Relaxed structures: CaAt2

Biaxial strain was applied to CaAt2 in the (0001) plane. Positive strain is tensile. The atoms and the rest of the lattice relaxed, so that the only stress is the imposed one.

CaAt2 (P-3m1), relaxed in HSE06+D3 (VASP):
{"group": "P-3m1", "cell": {"a": 4.588, "c": 7.379}, "sites": [["At", "2d", "1/3", "2/3", 0.2515], ["Ca", "1a", 0, 0, 0]]}

CaAt2 (P-3m1), relaxed in rev-vdW-DF2 (VASP):
{"group": "P-3m1", "cell": {"a": 4.549, "c": 7.208}, "sites": [["At", "2d", "1/3", "2/3", 0.2605], ["Ca", "1a", 0, 0, 0]]}

CaAt2 (P-3m1), relaxed in r2SCAN+D3(BJ) (VASP):
{"group": "P-3m1", "cell": {"a": 4.566, "c": 7.239}, "sites": [["At", "2d", "1/3", "2/3", 0.2585], ["Ca", "1a", 0, 0, 0]]}

CaAt2 (P-3m1), relaxed in r2SCAN+rVV10 (VASP):
{"group": "P-3m1", "cell": {"a": 4.557, "c": 7.224}, "sites": [["At", "2d", "1/3", "2/3", 0.2598], ["Ca", "1a", 0, 0, 0]]}

CaAt2 (P-3m1), +1% biaxial strain in the (0001) plane, relaxed in HSE06+D3 (VASP):
{"group": "P-3m1", "cell": {"a": 4.635, "c": 7.318}, "sites": [["At", "2d", "1/3", "2/3", 0.2506], ["Ca", "1a", 0, 0, 0]]}

CaAt2 (P-3m1), +1% biaxial strain in the (0001) plane, relaxed in rev-vdW-DF2 (VASP):
{"group": "P-3m1", "cell": {"a": 4.594, "c": 7.155}, "sites": [["At", "2d", "1/3", "2/3", 0.2594], ["Ca", "1a", 0, 0, 0]]}

CaAt2 (P-3m1), +1% biaxial strain in the (0001) plane, relaxed in r2SCAN+D3(BJ) (VASP):
{"group": "P-3m1", "cell": {"a": 4.61, "c": 7.188}, "sites": [["At", "2d", "1/3", "2/3", 0.2575], ["Ca", "1a", 0, 0, 0]]}

CaAt2 (P-3m1), +1% biaxial strain in the (0001) plane, relaxed in r2SCAN+rVV10 (VASP):
{"group": "P-3m1", "cell": {"a": 4.602, "c": 7.164}, "sites": [["At", "2d", "1/3", "2/3", 0.259], ["Ca", "1a", 0, 0, 0]]}

CaAt2 (P-3m1), +2% biaxial strain in the (0001) plane, relaxed in HSE06+D3 (VASP):
{"group": "P-3m1", "cell": {"a": 4.681, "c": 7.247}, "sites": [["At", "2d", "1/3", "2/3", 0.2499], ["Ca", "1a", 0, 0, 0]]}

CaAt2 (P-3m1), +2% biaxial strain in the (0001) plane, relaxed in rev-vdW-DF2 (VASP):
{"group": "P-3m1", "cell": {"a": 4.64, "c": 7.099}, "sites": [["At", "2d", "1/3", "2/3", 0.2585], ["Ca", "1a", 0, 0, 0]]}

CaAt2 (P-3m1), +2% biaxial strain in the (0001) plane, relaxed in r2SCAN+D3(BJ) (VASP):
{"group": "P-3m1", "cell": {"a": 4.655, "c": 7.133}, "sites": [["At", "2d", "1/3", "2/3", 0.2565], ["Ca", "1a", 0, 0, 0]]}

CaAt2 (P-3m1), +2% biaxial strain in the (0001) plane, relaxed in r2SCAN+rVV10 (VASP):
{"group": "P-3m1", "cell": {"a": 4.648, "c": 7.114}, "sites": [["At", "2d", "1/3", "2/3", 0.2579], ["Ca", "1a", 0, 0, 0]]}

CaAt2 (P-3m1), +3% biaxial strain in the (0001) plane, relaxed in HSE06+D3 (VASP):
{"group": "P-3m1", "cell": {"a": 4.727, "c": 7.199}, "sites": [["At", "2d", "1/3", "2/3", 0.2486], ["Ca", "1a", 0, 0, 0]]}

CaAt2 (P-3m1), +3% biaxial strain in the (0001) plane, relaxed in rev-vdW-DF2 (VASP):
{"group": "P-3m1", "cell": {"a": 4.685, "c": 7.042}, "sites": [["At", "2d", "1/3", "2/3", 0.2575], ["Ca", "1a", 0, 0, 0]]}

CaAt2 (P-3m1), +3% biaxial strain in the (0001) plane, relaxed in r2SCAN+D3(BJ) (VASP):
{"group": "P-3m1", "cell": {"a": 4.701, "c": 7.078}, "sites": [["At", "2d", "1/3", "2/3", 0.2555], ["Ca", "1a", 0, 0, 0]]}

CaAt2 (P-3m1), +3% biaxial strain in the (0001) plane, relaxed in r2SCAN+rVV10 (VASP):
{"group": "P-3m1", "cell": {"a": 4.693, "c": 7.058}, "sites": [["At", "2d", "1/3", "2/3", 0.2569], ["Ca", "1a", 0, 0, 0]]}

CaAt2 (P-3m1), +3% biaxial strain in the (0001) plane, other dimensions held, relaxed in HSE06+D3 (VASP):
{"group": "P-3m1", "cell": {"a": 4.727, "c": 7.374}, "sites": [["At", "2d", "1/3", "2/3", 0.2439], ["Ca", "1a", 0, 0, 0]]}

CaAt2 (P-3m1), +3% biaxial strain in the (0001) plane, other dimensions held, relaxed in rev-vdW-DF2 (VASP):
{"group": "P-3m1", "cell": {"a": 4.685, "c": 7.208}, "sites": [["At", "2d", "1/3", "2/3", 0.2532], ["Ca", "1a", 0, 0, 0]]}

CaAt2 (P-3m1), +3% biaxial strain in the (0001) plane, other dimensions held, relaxed in r2SCAN+D3(BJ) (VASP):
{"group": "P-3m1", "cell": {"a": 4.701, "c": 7.242}, "sites": [["At", "2d", "1/3", "2/3", 0.2512], ["Ca", "1a", 0, 0, 0]]}

CaAt2 (P-3m1), +3% biaxial strain in the (0001) plane, other dimensions held, relaxed in r2SCAN+rVV10 (VASP):
{"group": "P-3m1", "cell": {"a": 4.693, "c": 7.225}, "sites": [["At", "2d", "1/3", "2/3", 0.2526], ["Ca", "1a", 0, 0, 0]]}
